Relaxed surfaces of C7H12 (C2/m)

Miller indices refer to the conventional cell with roughly a = 8.2 Å, b = 6.9 Å, c = 11.5 Å, beta = 91.0°. A slab's termination, or an adsorbate's site, needn't be the most stable one. Unless it was free, the lattice is the bulk crystal's, which may come from another functional.

A (001) slab (14 C and 24 H atoms), relaxed in r2SCAN+rVV10:
38
Lattice="5.4306 0 0 0.8232 5.3678 0 0 0 22.4676" pbc="T T F"
H 5.32 2.919 6.508
H 3.691 4.816 6.508
H 4.005 1.766 6.793
H 2.353 3.691 6.793
C 4.732 2.419 7.282
C 3.109 4.311 7.282
H 5.407 1.799 7.874
H 2.598 5.072 7.874
H 5.672 4.868 8.07
C 4.014 3.445 8.174
H 2.43 2.086 8.72
C 5.052 4.336 8.791
C 3.168 2.719 9.217
H 0.67 0.575 9.838
H 3.785 2.079 9.852
H 2.628 3.426 9.852
C 5.291 4.541 10.096
C 0.064 0.055 10.58
H 4.694 4.029 10.848
H 1.95 1.674 11.619
C 0.326 0.28 11.887
C 1.353 1.162 12.371
H 4.016 2.277 12.616
H 2.859 3.624 12.616
H 5.974 5.128 12.63
C 3.476 2.983 13.25
C 1.592 1.367 13.677
H 4.214 3.617 13.748
C 2.63 2.258 14.293
H 0.973 0.835 14.398
H 4.046 0.631 14.593
H 1.237 3.904 14.593
C 3.536 1.392 15.185
C 1.912 3.284 15.185
H 4.291 2.012 15.674
H 2.64 3.937 15.674
H 2.953 0.887 15.96
H 1.325 2.784 15.96

A (11-2) slab (42 C and 72 H atoms), relaxed in r2SCAN+rVV10:
114
Lattice="5.4306 0 0 1.8416 15.7982 0 0 0 26.2489" pbc="T T F"
H 2.535 4.052 6.613
H 3.723 2.917 7.264
C 3.181 3.841 7.469
H 3.905 4.655 7.559
H 4.812 12.309 7.661
H 0.627 2.815 7.767
H 4.934 0.719 8.19
H 0.94 5.257 8.154
H 6.55 10.628 8.381
H 3.592 11.353 8.511
C 1.346 2.623 8.563
C 4.312 12.166 8.621
H 5.655 14.37 8.574
C 2.358 3.714 8.761
H 3.751 13.073 8.852
C 0.237 0.478 8.959
C 1.605 5.035 8.991
H 2.313 5.861 9.096
C 1.245 1.465 9.235
H 5.343 9.693 9.28
C 6.049 10.525 9.345
C 6.401 14.101 9.317
C 1.986 15.083 9.587
C 5.316 11.825 9.718
H 3.862 2.529 9.806
C 3.286 3.447 9.944
H 1.007 4.982 9.902
C 6.338 12.906 9.925
H 1.941 1.238 10.039
H 3.998 4.27 10.047
H 1.374 10.273 10.094
H 2.731 14.84 10.343
H 3.139 7.954 10.509
H 1.673 12.666 10.665
H 2.72 3.37 10.875
H 3.824 10.821 10.941
C 4.575 11.608 11.049
H 4.296 6.748 11.091
C 3.793 7.685 11.343
H 4.551 8.466 11.449
H 4.072 12.524 11.367
H 3.687 0.251 11.502
H 1.224 6.683 11.683
H 5.267 11.311 11.842
H 5.545 4.557 12.068
H 1.564 9.098 12.102
H 4.259 15.145 12.338
C 3.137 0.162 12.442
H 4.477 2.374 12.38
H 1.805 14.405 12.406
C 1.965 6.464 12.452
H 2.571 1.082 12.605
C 2.991 7.542 12.648
C 0.863 4.307 12.82
C 2.255 8.864 12.917
H 2.968 9.688 13.012
C 1.877 5.288 13.096
C 5.2 2.121 13.153
H 5.951 13.519 13.237
C 6.664 14.343 13.332
C 0.783 3.102 13.429
H 4.506 6.327 13.644
C 5.928 15.665 13.601
C 5.112 0.945 13.797
C 3.94 7.247 13.807
H 1.683 8.802 13.843
H 2.6 5.035 13.869
H 4.66 8.063 13.911
H 1.924 14.11 14.147
H 1.532 2.852 14.181
H 3.652 11.897 14.407
H 0.423 0.726 14.566
H 3.39 7.159 14.747
H 4.368 14.741 14.8
H 4.847 10.683 14.882
C 5.125 15.522 14.906
H 2.781 0.661 15.157
C 4.344 11.6 15.2
H 5.095 12.387 15.308
H 4.357 4.039 15.374
H 1.815 10.542 15.584
H 5.779 15.254 15.74
H 6.188 8.368 15.905
H 3.079 3.139 16.202
H 5.136 6.171 16.21
H 2.114 12.934 16.155
H 0.639 2.427 16.347
C 3.791 3.962 16.305
C 2.58 10.302 16.323
H 3.215 4.88 16.443
C 3.602 11.383 16.531
C 1.502 8.124 16.662
C 2.518 9.106 16.932
C 2.869 12.682 16.904
C 5.832 5.945 17.014
H 3.576 13.514 16.969
H 4.764 1.548 17.153
C 5.472 2.374 17.258
C 1.41 6.931 17.289
H 5.168 10.135 17.397
C 4.719 3.695 17.487
C 4.607 11.041 17.627
C 5.731 4.786 17.686
H 3.264 8.837 17.675
H 5.327 11.854 17.738
H 2.368 12.58 17.868
H 0.706 2.152 18.095
H 2.143 6.691 18.059
H 1.02 4.595 18.482
H 4.107 10.899 18.588
H 3.172 2.754 18.69
C 3.896 3.568 18.78
H 3.354 4.493 18.985
H 4.542 3.357 19.636

A (11-1) slab (42 C and 72 H atoms), relaxed in r2SCAN+rVV10:
114
Lattice="5.4306 0 0 1.0184 12.7021 0 0 0 27.7116" pbc="T T F"
H 3.815 10.061 6.448
H 5.537 8.228 6.671
H 2.564 8.924 6.963
H 4.292 7.088 7.211
C 3.294 9.653 7.318
C 5.005 7.846 7.545
H 2.562 4.836 7.777
H 2.746 10.464 7.8
H 4.706 11.74 7.901
H 3.738 3.538 8.027
H 4.902 1.164 8.141
H 5.732 7.362 8.202
C 4.273 8.984 8.277
H 0.659 3.261 8.376
C 3.19 4.341 8.524
C 5.414 11.252 8.568
C 5.301 9.937 8.818
C 0.154 0.696 8.85
H 3.911 5.071 8.9
C 1.333 2.827 9.116
H 2.76 7.662 9.114
C 1.009 12.087 9.134
C 1.173 1.53 9.428
C 3.506 8.38 9.467
H 6.029 9.479 9.487
H 0.93 5.452 9.581
C 2.339 3.789 9.679
H 1.701 11.623 9.836
H 2.993 9.16 10.037
H 4.186 7.856 10.146
H 1.823 1.062 10.164
H 3.822 2.318 10.303
C 1.573 4.96 10.317
C 3.246 3.144 10.726
H 2.272 5.702 10.713
H 3.954 3.885 11.106
H 0.946 4.608 11.137
H 4.624 12.312 11.284
H 2.665 2.77 11.572
H 0.89 10.45 11.676
H 3.33 11.221 11.793
C 4.061 11.952 12.148
H 4.995 9.378 12.152
C 5.716 10.113 12.519
H 2.49 0.087 12.579
H 3.285 7.123 12.631
H 4.458 1.339 12.727
H 4.442 5.799 12.836
H 5.625 3.475 13.046
H 0.945 9.62 13.239
C 4.988 11.3 13.171
H 1.364 5.582 13.316
C 5.145 0.854 13.417
C 3.929 6.613 13.354
C 0.899 2.999 13.728
H 4.68 7.328 13.702
C 6.023 12.25 13.7
C 0.748 1.68 13.984
C 2.072 5.131 14.011
H 3.415 10.053 14.009
C 1.932 3.825 14.295
C 4.166 10.767 14.358
H 1.301 11.799 14.395
C 3.108 6.08 14.541
H 1.72 7.761 14.473
H 1.452 1.203 14.665
H 3.654 11.582 14.876
H 2.619 3.339 14.985
H 4.587 4.591 15.132
H 4.81 10.258 15.081
C 2.379 7.267 15.192
C 4.035 5.429 15.564
H 3.1 8.003 15.559
H 4.766 6.16 15.919
H 1.775 6.931 16.035
H 4.412 1.908 16.139
H 3.471 5.069 16.428
H 0.701 0.071 16.574
H 3.123 0.794 16.606
C 3.831 1.534 16.986
H 5.824 11.679 16.999
H 3.255 2.36 17.409
C 1.092 12.42 17.395
H 5.254 3.616 17.548
H 3.91 9.524 17.566
H 5.102 8.221 17.674
H 0.964 5.758 17.876
C 4.738 0.889 18.032
H 1.735 11.929 18.13
H 2.066 7.901 18.224
C 4.59 9 18.244
C 0.473 3.148 18.283
C 0.313 1.851 18.596
C 1.656 5.293 18.577
H 5.335 9.718 18.597
H 4.184 12.309 18.812
C 1.493 3.982 18.862
C 2.795 7.443 18.893
C 2.682 6.128 19.144
C 3.887 0.337 19.188
H 0.987 1.417 19.335
C 3.822 8.397 19.434
H 2.364 10.019 19.51
H 2.175 3.514 19.571
H 3.339 1.14 19.685
H 3.389 5.641 19.811
H 5.35 6.917 19.912
H 5.533 12.545 19.934
C 3.091 9.534 20.167
C 4.801 7.727 20.394
H 3.804 10.292 20.501
H 5.532 8.457 20.749
H 2.559 9.153 21.04
H 4.281 7.32 21.263

A (20-1) slab (56 C and 96 H atoms), relaxed in r2SCAN+rVV10:
152
Lattice="7.074 0 0 -3.537 12.2422 0 0 0 32.6734" pbc="T T F"
H 0 9.487 6.479
H -0.885 10.909 7.038
H 0.885 10.909 7.038
C 0 10.294 7.214
H -1.256 8.01 8.108
H 1.256 8.01 8.108
H 3.537 0.286 8.527
C 0 9.713 8.625
H -2.16 9.423 8.686
H 2.16 9.423 8.686
C -1.248 8.837 8.823
C 1.248 8.837 8.823
H 3.537 2.555 9.459
C 0 12.104 9.528
C 0 10.772 9.69
H -1.266 8.414 9.83
H 1.266 8.414 9.83
H 3.537 4.795 10.359
H 3.537 10.942 10.371
C 3.537 2.143 10.467
C 3.537 0.801 10.617
H 0 10.383 10.708
H 0.887 0.125 10.917
H 6.187 0.125 10.917
C 3.537 11.757 11.099
H 2.291 6.805 11.251
H 4.783 6.805 11.251
C 3.537 4.413 11.381
H 3.537 0.394 11.627
C 3.537 3.081 11.555
H -2.268 9.5 11.984
H 2.268 9.5 11.984
C 2.291 6.352 12.245
C 4.783 6.352 12.245
H 0 1.76 12.395
C 3.537 5.474 12.444
H -1.379 5.762 12.35
H 1.379 5.762 12.35
C 3.537 11.185 12.513
H 3.537 2.663 12.559
H -1.379 10.898 12.616
H 1.379 10.898 12.616
C -2.292 10.308 12.72
C 2.292 10.308 12.72
H 2.271 7.155 12.988
H 4.803 7.155 12.988
H 0 4.028 13.337
C 0 1.339 13.398
C 0 0.007 13.571
H -2.296 9.86 13.718
H 2.296 9.86 13.718
C 3.537 4.893 13.856
H 2.649 4.283 14.035
H 4.425 4.283 14.035
H 3.537 0.181 14.207
H 0 6.268 14.245
C 0 3.618 14.346
C 0 2.275 14.49
H 3.537 5.706 14.588
H 3.537 11.867 14.591
H 2.649 1.605 14.757
H 4.425 1.605 14.757
C 3.537 0.995 14.936
H -1.24 8.276 15.121
H 1.24 8.276 15.121
C 0 5.885 15.265
C 0 4.553 15.438
H 0 1.866 15.5
H -1.269 10.979 15.817
H 1.269 10.979 15.817
C -1.245 7.826 16.118
C 1.245 7.826 16.118
H 3.537 3.237 16.233
H 2.157 7.236 16.22
H 4.917 7.236 16.22
C 0 6.948 16.323
C 3.537 0.42 16.35
H 0 4.131 16.441
H 1.38 0.133 16.453
H 5.694 0.133 16.453
C -1.245 11.784 16.556
C 1.245 11.784 16.556
H -1.269 8.632 16.857
H 1.269 8.632 16.857
C 3.537 2.815 17.235
H 3.537 5.503 17.173
C 3.537 1.484 17.408
H -1.24 11.334 17.552
H 1.24 11.334 17.552
C 0 6.373 17.737
H -0.888 5.763 17.917
H 0.888 5.763 17.917
H 0 1.663 18.086
H 3.537 7.744 18.083
C 3.537 5.094 18.183
C 3.537 3.75 18.327
H 3.537 1.1 18.428
H 0 7.187 18.467
H -0.888 3.085 18.638
H 0.888 3.085 18.638
C 0 2.475 18.818
H -2.296 9.75 18.955
H 2.296 9.75 18.955
C 3.537 7.361 19.103
H 3.537 3.34 19.337
C 3.537 6.029 19.275
H 1.266 0.214 19.686
H 5.808 0.214 19.686
C -2.292 9.303 19.953
C 2.292 9.303 19.953
H 0 4.705 20.115
H -1.379 8.713 20.057
H 1.379 8.713 20.057
C 0 1.895 20.23
C 3.537 8.425 20.16
H 2.158 1.607 20.323
H 4.916 1.607 20.323
H 3.537 5.608 20.278
C 1.246 1.016 20.428
C 5.828 1.016 20.428
H -2.268 10.11 20.69
H 2.268 10.11 20.69
H 0 6.974 21.046
C 0 4.287 21.118
C 0 2.955 21.292
H 1.246 0.563 21.423
H 5.828 0.563 21.423
C 3.537 7.854 21.575
H 2.65 7.243 21.756
H 4.424 7.243 21.756
H 0 9.228 21.966
C 0 6.568 22.057
C 0 5.225 22.206
H 0 2.573 22.315
H 3.537 8.668 22.303
H -1.266 11.197 22.843
H 1.266 11.197 22.843
C 0 8.838 22.983
C 0 7.506 23.146
H 0 4.813 23.214
C -1.248 10.774 23.85
C 1.248 10.774 23.85
C 0 9.897 24.048
H -2.16 10.187 23.988
H 2.16 10.187 23.988
H 0 7.082 24.147
H -1.256 11.6 24.566
H 1.256 11.6 24.566
C 0 9.317 25.46
H -0.885 8.701 25.635
H 0.885 8.701 25.635
H 0 10.124 26.195
